Relaxed surfaces of SrCu2O4 (I41/amd)

Miller indices refer to the conventional cell with roughly a = 5.5 Å, c = 12.6 Å. A slab's termination, or an adsorbate's site, needn't be the most stable one. Unless it was free, the lattice is the bulk crystal's, which may come from another functional.

A (001) slab (16 Cu, 32 O and 8 Sr atoms), relaxed in r2SCAN:
56
Lattice="7.6174 0 0 0 7.6174 0 0 0 28.738" pbc="T T F"
Sr 4.761 4.761 8.131
Cu 4.761 0.952 9.31
O 4.644 2.753 9.341
O 2.753 4.644 9.341
Cu 0.952 4.761 9.31
O 6.769 4.878 9.341
O 4.878 6.769 9.341
O 6.564 0.888 9.384
O 2.958 1.016 9.384
Cu 2.807 2.807 9.445
O 1.016 2.958 9.384
O 0.888 6.564 9.384
Cu 6.715 6.715 9.445
Sr 6.718 2.804 11.037
Sr 2.804 6.718 11.037
Cu 2.855 2.855 12.602
Cu 6.667 6.667 12.602
O 6.76 0.86 12.742
O 2.762 1.045 12.742
O 1.045 2.762 12.742
O 4.668 2.947 12.659
O 2.947 4.668 12.659
Cu 4.761 4.761 12.749
O 6.575 4.854 12.659
O 4.854 6.575 12.659
O 0.86 6.76 12.742
Cu 0.952 0.952 12.853
Sr 4.761 0.952 14.369
Sr 0.952 4.761 14.369
Cu 4.761 4.761 15.885
Cu 0.952 0.952 15.989
O 4.853 2.951 15.996
O 6.571 4.669 15.996
O 2.951 4.853 15.996
O 4.669 6.571 15.996
O 2.766 0.859 16.079
O 6.755 1.045 16.079
O 0.859 2.766 16.079
Cu 6.664 2.858 16.136
Cu 2.858 6.664 16.136
O 1.045 6.755 16.079
Sr 2.909 2.909 17.701
Sr 6.612 6.612 17.701
Cu 6.616 2.906 19.293
Cu 2.906 6.616 19.293
O 2.96 0.835 19.397
Cu 4.761 0.952 19.428
O 6.561 1.069 19.397
O 4.825 2.755 19.354
O 0.835 2.96 19.397
O 6.767 4.697 19.354
Cu 0.952 4.761 19.428
O 2.755 4.825 19.354
O 1.069 6.561 19.397
O 4.697 6.767 19.354
Sr 0.952 0.952 20.607

A (001) slab with OH added as an adsorbate (16 Cu, 1 H, 33 O and 8 Sr atoms, net moment 1 μB), relaxed in r2SCAN with the first 29 atoms held:
58
Lattice="7.6174 0 0 0 7.6174 0 0 0 28.738" pbc="T T F"
Sr 4.761 4.761 6.881
O 6.564 0.888 8.134
O 2.958 1.016 8.134
Cu 4.761 0.952 8.06
O 4.644 2.753 8.091
O 1.016 2.958 8.134
O 2.753 4.644 8.091
Cu 0.952 4.761 8.06
O 6.769 4.878 8.091
O 0.888 6.564 8.134
O 4.878 6.769 8.091
Cu 2.807 2.807 8.195
Cu 6.715 6.715 8.195
Sr 6.718 2.804 9.787
Sr 2.804 6.718 9.787
Cu 2.855 2.855 11.352
O 4.668 2.947 11.409
O 2.947 4.668 11.409
O 6.575 4.854 11.409
O 4.854 6.575 11.409
Cu 6.667 6.667 11.352
O 6.76 0.86 11.492
O 2.762 1.045 11.492
O 1.045 2.762 11.492
Cu 4.761 4.761 11.499
O 0.86 6.76 11.492
Cu 0.952 0.952 11.603
Sr 4.761 0.952 13.119
Sr 0.952 4.761 13.119
Cu 0.953 0.952 14.713
Cu 4.761 4.761 14.661
O 2.766 0.858 14.808
O 6.757 1.046 14.806
O 0.859 2.765 14.806
O 4.852 2.95 14.761
O 6.572 4.67 14.761
O 2.951 4.852 14.759
O 4.67 6.571 14.76
O 1.046 6.756 14.808
Cu 6.664 2.858 14.883
Cu 2.859 6.663 14.883
Sr 2.871 2.873 16.458
Sr 6.649 6.652 16.458
O 4.843 2.742 18.047
Cu 6.633 2.889 18.033
O 6.78 4.68 18.045
O 2.738 4.847 18.044
Cu 2.885 6.638 18.034
O 4.676 6.784 18.045
O 2.954 0.84 18.148
O 6.566 1.069 18.144
O 0.836 2.957 18.143
O 1.065 6.569 18.147
Cu 4.76 0.954 18.181
Cu 0.951 4.763 18.179
Sr 0.949 0.957 19.621
O 0.925 0.981 21.892
H 0.906 0.999 22.849

A (001) slab with OH added as an adsorbate (16 Cu, 1 H, 33 O and 8 Sr atoms, net moment 1 μB), relaxed in r2SCAN with the first 29 atoms held:
58
Lattice="7.6174 0 0 0 7.6174 0 0 0 28.738" pbc="T T F"
Sr 4.761 4.761 6.881
O 6.564 0.888 8.134
O 2.958 1.016 8.134
Cu 4.761 0.952 8.06
O 4.644 2.753 8.091
O 1.016 2.958 8.134
O 2.753 4.644 8.091
Cu 0.952 4.761 8.06
O 6.769 4.878 8.091
O 0.888 6.564 8.134
O 4.878 6.769 8.091
Cu 2.807 2.807 8.195
Cu 6.715 6.715 8.195
Sr 6.718 2.804 9.787
Sr 2.804 6.718 9.787
Cu 2.855 2.855 11.352
O 4.668 2.947 11.409
O 2.947 4.668 11.409
O 6.575 4.854 11.409
O 4.854 6.575 11.409
Cu 6.667 6.667 11.352
O 6.76 0.86 11.492
O 2.762 1.045 11.492
O 1.045 2.762 11.492
Cu 4.761 4.761 11.499
O 0.86 6.76 11.492
Cu 0.952 0.952 11.603
Sr 4.761 0.952 13.119
Sr 0.952 4.761 13.119
Cu 4.785 4.728 14.649
Cu 0.98 0.921 14.722
O 2.973 4.824 14.729
O 4.691 6.54 14.713
O 6.784 1.016 14.767
O 0.887 2.735 14.764
O 4.878 2.92 14.799
O 6.594 4.641 14.781
O 2.792 0.83 14.858
Cu 6.693 2.827 14.882
Cu 2.884 6.633 14.892
O 1.069 6.727 14.861
Sr 6.595 6.653 16.438
Sr 2.867 2.908 16.453
O 6.487 1.104 17.978
O 0.772 2.999 17.972
O 2.673 4.884 18.013
O 4.603 6.817 17.993
O 6.706 4.737 18.149
Cu 2.812 6.677 18.076
Cu 4.693 0.983 18.186
O 4.754 2.784 18.23
Cu 6.554 2.941 18.189
Cu 0.887 4.795 18.17
O 2.891 0.882 18.277
O 0.989 6.598 18.263
Sr 0.797 1.066 19.464
O 6.83 2.709 20.262
H 6.001 3.092 20.563

A (001) slab with OH added as an adsorbate (16 Cu, 1 H, 33 O and 8 Sr atoms, net moment 1 μB), relaxed in r2SCAN with the first 29 atoms held:
58
Lattice="7.6174 0 0 0 7.6174 0 0 0 28.738" pbc="T T F"
Sr 4.761 4.761 6.881
O 6.564 0.888 8.134
O 2.958 1.016 8.134
Cu 4.761 0.952 8.06
O 4.644 2.753 8.091
O 1.016 2.958 8.134
O 2.753 4.644 8.091
Cu 0.952 4.761 8.06
O 6.769 4.878 8.091
O 0.888 6.564 8.134
O 4.878 6.769 8.091
Cu 2.807 2.807 8.195
Cu 6.715 6.715 8.195
Sr 6.718 2.804 9.787
Sr 2.804 6.718 9.787
Cu 2.855 2.855 11.352
O 4.668 2.947 11.409
O 2.947 4.668 11.409
O 6.575 4.854 11.409
O 4.854 6.575 11.409
Cu 6.667 6.667 11.352
O 6.76 0.86 11.492
O 2.762 1.045 11.492
O 1.045 2.762 11.492
Cu 4.761 4.761 11.499
O 0.86 6.76 11.492
Cu 0.952 0.952 11.603
Sr 4.761 0.952 13.119
Sr 0.952 4.761 13.119
Cu 0.969 0.894 14.721
O 0.88 2.706 14.686
Cu 4.785 4.717 14.652
O 2.973 4.817 14.749
O 4.694 6.529 14.699
O 2.784 0.819 14.831
O 6.774 0.995 14.802
O 4.876 2.91 14.823
O 6.594 4.626 14.772
Cu 6.694 2.81 14.871
Cu 2.888 6.625 14.905
O 1.07 6.707 14.927
Sr 2.815 2.905 16.41
Sr 6.573 6.601 16.491
O 0.572 2.932 17.683
Cu 6.386 2.873 17.925
O 4.481 6.729 17.928
O 6.375 1.043 18.051
O 2.579 4.779 18.116
Cu 2.695 6.575 18.127
O 2.765 0.793 18.189
Cu 4.569 0.899 18.155
O 4.623 2.705 18.213
O 6.582 4.649 18.165
Cu 0.772 4.636 18.379
O 0.897 6.479 18.471
Sr 0.793 1.2 19.408
O 1.212 3.644 20.142
H 2.154 3.872 20.113

A (001) slab (16 Cu, 32 O and 8 Sr atoms), relaxed in HSE06+D4 with the first 29 atoms held:
56
Lattice="7.6174 0 0 0 7.6174 0 0 0 28.738" pbc="T T F"
Sr 4.761 4.761 6.881
O 6.564 0.888 8.134
O 2.958 1.016 8.134
Cu 4.761 0.952 8.06
O 4.644 2.753 8.091
O 1.016 2.958 8.134
O 2.753 4.644 8.091
Cu 0.952 4.761 8.06
O 6.769 4.878 8.091
O 0.888 6.564 8.134
O 4.878 6.769 8.091
Cu 2.807 2.807 8.195
Cu 6.715 6.715 8.195
Sr 6.718 2.804 9.787
Sr 2.804 6.718 9.787
Cu 2.855 2.855 11.352
O 4.668 2.947 11.409
O 2.947 4.668 11.409
O 6.575 4.854 11.409
O 4.854 6.575 11.409
Cu 6.667 6.667 11.352
O 6.76 0.86 11.492
O 2.762 1.045 11.492
O 1.045 2.762 11.492
Cu 4.761 4.761 11.499
O 0.86 6.76 11.492
Cu 0.952 0.952 11.603
Sr 4.761 0.952 13.119
Sr 0.952 4.761 13.119
Cu 4.761 4.761 14.603
Cu 0.952 0.952 14.711
O 4.862 2.96 14.705
O 6.562 4.66 14.705
O 2.96 4.862 14.705
O 4.66 6.562 14.705
O 2.757 0.851 14.789
O 6.765 1.054 14.789
O 0.851 2.757 14.789
Cu 6.665 2.857 14.835
Cu 2.857 6.665 14.835
O 1.054 6.765 14.789
Sr 2.914 2.914 16.387
Sr 6.607 6.607 16.387
O 4.831 2.745 18.002
Cu 6.615 2.907 17.965
O 6.777 4.69 18.002
O 2.745 4.831 18.002
Cu 2.907 6.615 17.965
O 4.69 6.777 18.002
O 2.967 0.824 18.071
Cu 4.761 0.952 18.09
O 6.554 1.081 18.071
O 0.824 2.967 18.071
Cu 0.952 4.761 18.09
O 1.081 6.554 18.071
Sr 0.952 0.952 19.237

A (001) slab with OH added as an adsorbate (16 Cu, 1 H, 33 O and 8 Sr atoms, net moment 1 μB), relaxed in HSE06+D4 with the first 29 atoms held:
58
Lattice="7.6174 0 0 0 7.6174 0 0 0 28.738" pbc="T T F"
Sr 4.761 4.761 6.881
O 6.564 0.888 8.134
O 2.958 1.016 8.134
Cu 4.761 0.952 8.06
O 4.644 2.753 8.091
O 1.016 2.958 8.134
O 2.753 4.644 8.091
Cu 0.952 4.761 8.06
O 6.769 4.878 8.091
O 0.888 6.564 8.134
O 4.878 6.769 8.091
Cu 2.807 2.807 8.195
Cu 6.715 6.715 8.195
Sr 6.718 2.804 9.787
Sr 2.804 6.718 9.787
Cu 2.855 2.855 11.352
O 4.668 2.947 11.409
O 2.947 4.668 11.409
O 6.575 4.854 11.409
O 4.854 6.575 11.409
Cu 6.667 6.667 11.352
O 6.76 0.86 11.492
O 2.762 1.045 11.492
O 1.045 2.762 11.492
Cu 4.761 4.761 11.499
O 0.86 6.76 11.492
Cu 0.952 0.952 11.603
Sr 4.761 0.952 13.119
Sr 0.952 4.761 13.119
Cu 4.792 4.724 14.618
Cu 0.988 0.918 14.707
O 6.8 1.02 14.735
O 0.886 2.724 14.742
O 6.592 4.627 14.747
O 2.989 4.828 14.686
O 4.689 6.528 14.674
O 2.791 0.819 14.839
Cu 6.701 2.821 14.838
O 4.893 2.925 14.769
O 1.085 6.732 14.832
Cu 2.891 6.629 14.851
Sr 2.875 2.932 16.39
Sr 6.585 6.642 16.372
O 6.49 1.131 17.874
O 0.771 3.015 17.906
O 2.682 4.895 17.928
O 4.616 6.835 17.91
Cu 2.832 6.681 18.007
Cu 4.705 0.994 18.102
Cu 6.562 2.957 18.06
O 6.718 4.738 18.072
Cu 0.901 4.808 18.089
O 2.914 0.88 18.22
O 4.776 2.795 18.17
O 1.014 6.6 18.188
Sr 0.802 1.058 19.307
O 6.714 2.727 20.145
H 5.784 2.944 20.28
